Relaxed point defects in Zr5Se8 (Cm)

Each is one defect in a periodic cell, named by the atoms that it adds and removes. Nearby atoms may have rearranged, and its site needn't be the most stable one. Unless it was free, the lattice is the bulk crystal's, which may come from another functional.

One Zr vacancy (Se32Zr19, net moment 5.2 μB), relaxed in r2SCAN+rVV10:
51
Lattice="0.4188 7.4638 -6.4467 -0.4188 7.4638 6.4467 12.3275 -5.5978 6.3479" pbc="T T T"
Se 5.004 5.593 -2.862
Se 1.809 7.474 -2.07
Se 1.86 3.752 -2.001
Zr 6.667 3.787 -1.616
Se 8.072 1.833 -0.545
Se 8.05 5.617 -0.446
Se 4.728 7.491 0.235
Se 4.762 3.693 0.254
Se 11.012 3.742 0.832
Se 1.601 5.61 1.122
Se 1.655 9.275 1.127
Se 1.67 13.158 1.118
Se 1.607 1.919 1.161
Zr 6.391 1.825 1.494
Zr 6.387 9.253 1.543
Zr 6.125 5.609 1.659
Zr 2.937 11.284 2.325
Zr 3.198 3.785 2.383
Zr 3.275 7.328 2.405
Se 7.854 -0.017 2.718
Se 7.828 3.737 2.661
Se 7.849 7.43 2.696
Zr 12.527 0.036 3.098
Zr 12.495 3.68 3.117
Se 4.559 1.781 3.546
Se 4.541 9.388 3.617
Se 4.433 5.549 3.857
Se 10.793 -1.841 4.015
Se 10.724 1.854 4.007
Se 10.819 5.601 4.048
Se 1.402 3.716 4.38
Se 1.416 7.5 4.375
Zr 6.124 3.758 4.624
Zr 6.107 7.363 4.693
Zr 6.18 0.01 4.819
Se 7.64 1.878 5.932
Se 7.657 5.567 5.933
Zr 12.238 -1.893 6.235
Zr 12.222 1.867 6.165
Zr 12.304 5.636 6.307
Se 4.364 3.676 6.799
Se 4.394 7.455 6.823
Se 10.628 -0.004 7.31
Se 10.649 3.746 7.274
Se 10.638 7.487 7.263
Zr 5.949 5.606 7.937
Se 7.419 3.71 9.15
Zr 12.05 0.024 9.595
Zr 12.079 3.781 9.56
Se 10.39 1.9 10.489
Zr 11.878 1.901 12.746

One Se vacancy (Se31Zr20), relaxed in r2SCAN+rVV10:
51
Lattice="0.4188 7.4638 -6.4467 -0.4188 7.4638 6.4467 12.3275 -5.5978 6.3479" pbc="T T T"
Zr 0.307 5.597 -3.08
Se 4.957 5.596 -2.86
Se 1.918 3.711 -1.937
Se 1.917 7.484 -1.937
Zr 6.668 3.729 -1.608
Se 8.074 1.828 -0.523
Se 8.056 5.601 -0.452
Zr 0.033 0.364 -0.137
Zr 0.036 10.832 -0.135
Se 4.773 3.727 0.224
Se 4.778 7.471 0.23
Se 11.017 3.788 0.891
Se 1.079 13.062 0.91
Se 1.603 5.597 1.134
Se 1.711 1.978 1.183
Se 1.713 9.217 1.183
Zr 6.373 1.933 1.533
Zr 6.386 9.27 1.527
Zr 6.14 5.596 1.703
Zr 2.744 -0.252 2.258
Zr 2.745 11.448 2.257
Zr 3.308 3.891 2.386
Zr 3.303 7.301 2.388
Se 7.834 0 2.683
Se 7.864 3.742 2.694
Se 7.864 7.453 2.691
Zr 12.532 3.69 3.166
Se 4.524 1.774 3.566
Se 4.529 9.421 3.559
Se 4.456 5.597 3.914
Se 10.798 -1.808 3.966
Se 10.801 1.807 3.966
Se 10.811 5.612 4.088
Se 1.446 3.727 4.345
Se 1.446 7.47 4.347
Zr 6.124 3.805 4.658
Zr 6.121 7.392 4.653
Zr 6.244 0 4.818
Se 7.651 1.895 5.914
Se 7.654 5.601 5.948
Zr 12.264 -1.876 6.168
Zr 12.266 1.876 6.17
Se 4.341 3.696 6.802
Se 4.339 7.498 6.803
Se 10.643 0.002 7.314
Se 10.598 3.676 7.338
Zr 5.919 5.597 7.94
Se 7.408 3.733 9.134
Zr 12.054 0.001 9.586
Zr 12.114 3.775 9.613
Se 10.391 1.854 10.531
